Relaxed surfaces of Hf4Sc9Al7C16 (R3m)

Miller indices refer to the conventional cell with roughly a = 6.8 Å, c = 33.9 Å. A slab's termination, or an adsorbate's site, needn't be the most stable one. Unless it was free, the lattice is the bulk crystal's, which may come from another functional.

A (0001) slab (7 Al, 16 C, 4 Hf and 9 Sc atoms), relaxed in RPBE with the first 12 atoms held:
36
Lattice="6.803 0 0 -3.4015 5.8915 0 0 0 24.6439" pbc="T T F"
C 0 0 10.975
C -1.696 2.949 10.993
C 1.696 2.949 10.993
C 0 5.886 10.993
Hf 1.704 0.984 12.323
Hf 5.099 0.984 12.323
Hf 0 3.928 12.341
Hf 3.401 3.924 12.323
C 0 1.962 13.676
C 3.401 1.964 13.672
C -1.702 4.91 13.676
C 1.702 4.91 13.676
Sc 0 0 7.106
Al 3.401 0.013 7.599
Al 1.712 2.939 7.599
Al 5.091 2.939 7.599
C 0 3.928 7.945
C 1.71 0.987 8.044
C 5.093 0.987 8.044
C 3.401 3.917 8.044
Sc 0 1.934 9.734
Sc -1.727 4.925 9.734
Sc 1.727 4.925 9.734
Sc 3.401 1.964 9.754
Sc 0 0 14.912
Sc 3.401 0.003 14.914
Sc 1.703 2.945 14.914
Sc 5.1 2.945 14.914
C 1.701 0.982 16.673
C 5.102 0.982 16.673
C 0 3.928 16.676
C 3.401 3.927 16.673
Al 0 1.964 17.092
Al 3.401 1.964 17.095
Al -1.701 4.91 17.092
Al 1.701 4.91 17.092

A (0001) slab with C added as an adsorbate (7 Al, 17 C, 4 Hf and 9 Sc atoms), relaxed in RPBE with the first 24 atoms held:
37
Lattice="6.803 0 0 -3.4015 5.8915 0 0 0 24.6439" pbc="T T F"
Al 0 1.964 6.301
Al 3.401 1.964 6.299
Al -1.701 4.91 6.301
Al 1.701 4.91 6.301
C 1.701 0.982 6.72
C 5.102 0.982 6.72
C 0 3.928 6.718
C 3.401 3.927 6.72
Sc 0 0 8.482
Sc 3.401 0.003 8.479
Sc 1.703 2.945 8.479
Sc 5.1 2.945 8.479
C 0 1.962 9.717
C 3.401 1.964 9.722
C -1.702 4.91 9.717
C 1.702 4.91 9.717
Hf 1.704 0.984 11.071
Hf 5.099 0.984 11.071
Hf 0 3.928 11.053
Hf 3.401 3.924 11.071
C 0 0 12.419
C -1.696 2.949 12.401
C 1.696 2.949 12.401
C 0 5.886 12.401
Sc -0.002 1.956 13.665
Sc 3.398 1.962 13.66
Sc -1.709 4.912 13.665
Sc 1.722 4.922 13.672
C 1.696 0.979 15.17
C 5.097 0.986 15.352
C 3.403 3.921 15.352
C -0.023 3.915 15.454
Al 5.079 2.932 15.828
Al 1.706 3.053 15.974
Al 0.096 5.843 15.974
Sc 3.326 5.848 16.356
C 1.919 1.108 16.553

A (0001) slab with C added as an adsorbate (7 Al, 17 C, 4 Hf and 9 Sc atoms), relaxed in RPBE with the first 24 atoms held:
37
Lattice="6.803 0 0 -3.4015 5.8915 0 0 0 24.6439" pbc="T T F"
Al 0 1.964 6.301
Al 3.401 1.964 6.299
Al -1.701 4.91 6.301
Al 1.701 4.91 6.301
C 1.701 0.982 6.72
C 5.102 0.982 6.72
C 0 3.928 6.718
C 3.401 3.927 6.72
Sc 0 0 8.482
Sc 3.401 0.003 8.479
Sc 1.703 2.945 8.479
Sc 5.1 2.945 8.479
C 0 1.962 9.717
C 3.401 1.964 9.722
C -1.702 4.91 9.717
C 1.702 4.91 9.717
Hf 1.704 0.984 11.071
Hf 5.099 0.984 11.071
Hf 0 3.928 11.053
Hf 3.401 3.924 11.071
C 0 0 12.419
C -1.696 2.949 12.401
C 1.696 2.949 12.401
C 0 5.886 12.401
Sc 0 1.936 13.684
Sc 3.401 1.964 13.679
Sc -1.727 4.925 13.682
Sc 1.727 4.925 13.682
C 0 3.923 15.115
C 1.702 0.981 15.393
C 5.101 0.981 15.393
C 3.401 3.925 15.392
Al 3.401 0.076 15.961
Al 1.769 2.905 15.962
Al 5.034 2.905 15.962
Sc 3.401 5.89 16.366
C 0 3.924 16.546
